Relaxed crystal structures

Sr2GaGeN (P21/m), relaxed in HSE06:
{"group": "P2_1/m", "cell": {"a": 6.932, "b": 4.07, "c": 8.764, "beta": 108.57}, "sites": [["Sr", "2e", 0.1851, 0.25, 0.3765], ["Sr", "2e", 0.2, 0.25, 0.9662], ["Ga", "2e", 0.5368, 0.25, 0.7532], ["Ge", "2e", 0.6738, 0.25, 0.2988], ["N", "2e", 0.8229, 0.25, 0.8293]]}

Ba2GaGeN (P21/m), relaxed in HSE06:
{"group": "P2_1/m", "cell": {"a": 7.277, "b": 4.214, "c": 9.311, "beta": 108.89}, "sites": [["Ba", "2e", 0.19, 0.25, 0.3808], ["Ba", "2e", 0.2021, 0.25, 0.9617], ["Ga", "2e", 0.5415, 0.25, 0.7547], ["Ge", "2e", 0.6567, 0.25, 0.2967], ["N", "2e", 0.8155, 0.25, 0.8281]]}

Ba3AsN (P63/mmc), relaxed in HSE06:
{"group": "P6_3/mmc", "cell": {"a": 7.341, "c": 6.553}, "sites": [["Ba", "6h", 0.1627, 0.3254, 0.25], ["As", "2d", "1/3", "2/3", 0.75], ["N", "2a", 0, 0, 0]]}

Sr3AsN (P63/mmc), relaxed in HSE06:
{"group": "P6_3/mmc", "cell": {"a": 6.999, "c": 6.223}, "sites": [["Sr", "6h", 0.1587, 0.3174, 0.25], ["As", "2d", "1/3", "2/3", 0.75], ["N", "2a", 0, 0, 0]]}

Ba2SrAsN (Cmcm), relaxed in HSE06:
{"group": "Cmcm", "cell": {"a": 7.226, "b": 12.576, "c": 6.45}, "sites": [["Sr", "4c", 0, 0.1497, 0.25], ["Ba", "8g", 0.2466, 0.913, 0.25], ["As", "4c", 0, 0.6683, 0.25], ["N", "4a", 0, 0, 0]]}

Ba2SrAsN (Ama2), relaxed in HSE06:
{"group": "Ama2", "cell": {"a": 6.435, "b": 12.561, "c": 7.245}, "sites": [["Sr", "4b", 0.25, 0.9282, 0.239], ["Ba", "4b", 0.25, 0.1667, 0.0049], ["Ba", "4b", 0.25, 0.9185, 0.759], ["As", "4b", 0.25, 0.6642, -0.0043], ["N", "4a", 0, 0, 0.0069]]}

Mg2CdAsN (P4/mmm), relaxed in r2SCAN:
{"group": "P4/mmm", "cell": {"a": 4.233, "c": 4.522}, "sites": [["Mg", "2e", 0, 0.5, 0.5], ["Cd", "1c", 0.5, 0.5, 0], ["As", "1a", 0, 0, 0], ["N", "1d", 0.5, 0.5, 0.5]]}

LiSrInN2 (P2/m), relaxed in r2SCAN:
{"group": "P2/m", "cell": {"a": 6.349, "b": 3.64, "c": 6.35, "beta": 90.86}, "sites": [["Sr", "1a", 0, 0, 0], ["Sr", "1e", 0.5, 0.5, 0], ["In", "2m", 0.3112, 0, 0.6163], ["Li", "2n", 0.8435, 0.5, 0.6498], ["N", "2m", 0.3419, 0, 0.271], ["N", "2n", 0.8406, 0.5, 0.2561]]}

Mg6GeN2Se (P4/mmm), relaxed in HSE06:
{"group": "P4/mmm", "cell": {"a": 5.982, "c": 4.231}, "sites": [["Mg", "2f", 0, 0.5, 0], ["Mg", "4k", 0.2341, 0.2341, 0.5], ["Ge", "1a", 0, 0, 0], ["Se", "1c", 0.5, 0.5, 0], ["N", "2e", 0, 0.5, 0.5]]}

Mg6GeN2S (P4/mmm), relaxed in HSE06:
{"group": "P4/mmm", "cell": {"a": 5.93, "c": 4.213}, "sites": [["Mg", "2f", 0, 0.5, 0], ["Mg", "4k", 0.2357, 0.2357, 0.5], ["Ge", "1a", 0, 0, 0], ["S", "1c", 0.5, 0.5, 0], ["N", "2e", 0, 0.5, 0.5]]}

Mg6SiN2Se (P4/mmm), relaxed in HSE06:
{"group": "P4/mmm", "cell": {"a": 5.973, "c": 4.219}, "sites": [["Mg", "2f", 0, 0.5, 0], ["Mg", "4k", 0.2337, 0.2337, 0.5], ["Si", "1a", 0, 0, 0], ["Se", "1c", 0.5, 0.5, 0], ["N", "2e", 0, 0.5, 0.5]]}

Ca6GeN2Se (Cmmm), relaxed in r2SCAN:
{"group": "Cmmm", "cell": {"a": 9.606, "b": 9.427, "c": 4.79}, "sites": [["Ca", "4e", 0.25, 0.25, 0], ["Ca", "4h", 0.2102, 0, 0.5], ["Ca", "4j", 0, 0.2677, 0.5], ["Ge", "2a", 0, 0, 0], ["Se", "2b", 0.5, 0, 0], ["N", "4f", 0.25, 0.25, 0.5]]}

Ca6SnN2Se (P4/mmm), relaxed in r2SCAN:
{"group": "P4/mmm", "cell": {"a": 6.813, "c": 4.837}, "sites": [["Ca", "2e", 0, 0.5, 0.5], ["Ca", "4j", 0.2421, 0.2421, 0], ["Sn", "1b", 0, 0, 0.5], ["N", "2f", 0, 0.5, 0], ["Se", "1d", 0.5, 0.5, 0.5]]}

Ca6SnN2Se (P4/mmm), relaxed in HSE06:
{"group": "P4/mmm", "cell": {"a": 6.82, "c": 4.845}, "sites": [["Ca", "2e", 0, 0.5, 0.5], ["Ca", "4j", 0.2419, 0.2419, 0], ["Sn", "1b", 0, 0, 0.5], ["N", "2f", 0, 0.5, 0], ["Se", "1d", 0.5, 0.5, 0.5]]}

Ca6SiN2Se (Cmmm), relaxed in r2SCAN:
{"group": "Cmmm", "cell": {"a": 9.597, "b": 9.428, "c": 4.784}, "sites": [["Ca", "4e", 0.25, 0.25, 0], ["Ca", "4h", 0.2121, 0, 0.5], ["Ca", "4j", 0, 0.2652, 0.5], ["Si", "2a", 0, 0, 0], ["Se", "2b", 0.5, 0, 0], ["N", "4f", 0.25, 0.25, 0.5]]}

Ca6SiN2Se (Cmmm), relaxed in HSE06:
{"group": "Cmmm", "cell": {"a": 9.605, "b": 9.439, "c": 4.788}, "sites": [["Ca", "4e", 0.25, 0.25, 0], ["Ca", "4h", 0.2124, 0, 0.5], ["Ca", "4j", 0, 0.2645, 0.5], ["Si", "2a", 0, 0, 0], ["Se", "2b", 0.5, 0, 0], ["N", "4f", 0.25, 0.25, 0.5]]}

Ca6SiN2Se (R32), relaxed in HSE06:
{"group": "R32", "cell": {"a": 6.752, "c": 16.461}, "sites": [["Ca", "9d", 0.4649, 0, 0], ["Ca", "9e", 0.5357, 0, 0.5], ["Si", "3a", 0, 0, 0], ["Se", "3b", 0, 0, 0.5], ["N", "6c", 0, 0, 0.2499]]}

Ca6SiN2Se (P4/mmm), relaxed in HSE06:
{"group": "P4/mmm", "cell": {"a": 4.759, "c": 9.593}, "sites": [["Ca", "1c", 0.5, 0.5, 0], ["Ca", "1d", 0.5, 0.5, 0.5], ["Ca", "4i", 0, 0.5, 0.2323], ["Si", "1a", 0, 0, 0], ["Se", "1b", 0, 0, 0.5], ["N", "2h", 0.5, 0.5, 0.2576]]}

Ca6SiN2Se (Imm2), relaxed in HSE06:
{"group": "Imm2", "cell": {"a": 6.734, "b": 9.521, "c": 6.759}, "sites": [["Ca", "2a", 0, 0, 0.044], ["Ca", "2b", 0, 0.5, 0.9588], ["Ca", "8e", 0.2498, 0.2722, 0.252], ["Si", "2a", 0, 0, 0.5026], ["Se", "2b", 0, 0.5, 0.4995], ["N", "4d", 0, 0.2501, 0.0017]]}
